Relaxed crystal structures

CdGa4Sb4Se (Pmn21), relaxed in r2SCAN+rVV10:
{"group": "Pmn2_1", "cell": {"a": 4.31, "b": 21.548, "c": 6.116}, "sites": [["Cd", "2a", 0, 0.0518, 0], ["Ga", "2a", 0, 0.2507, 0.9465], ["Ga", "2a", 0, 0.4508, 0.9487], ["Ga", "2a", 0, 0.6511, 0.9486], ["Ga", "2a", 0, 0.8484, 0.9609], ["Se", "2a", 0, 0.9477, 0.7587], ["Sb", "2a", 0, 0.1496, 0.7063], ["Sb", "2a", 0, 0.3508, 0.6985], ["Sb", "2a", 0, 0.5508, 0.6987], ["Sb", "2a", 0, 0.7511, 0.6968]]}
